Relaxed surfaces of MgSe (Fm-3m)

Miller indices refer to the conventional cell with roughly a = 5.4 Å. A slab's termination, or an adsorbate's site, needn't be the most stable one. Unless it was free, the lattice is the bulk crystal's, which may come from another functional.

A (100) slab (6 Mg and 6 Se atoms), relaxed in LDA:
12
Lattice="3.8134 0 0 0 3.8134 0 0 0 27.8024" pbc="T T F"
Se 1.907 1.907 7.07
Mg 0 0 7.313
Mg 1.907 1.907 9.77
Se 0 0 9.901
Se 1.907 1.907 12.527
Mg 0 0 12.598
Mg 1.907 1.907 15.204
Se 0 0 15.276
Se 1.907 1.907 17.902
Mg 0 0 18.033
Mg 1.907 1.907 20.49
Se 0 0 20.732
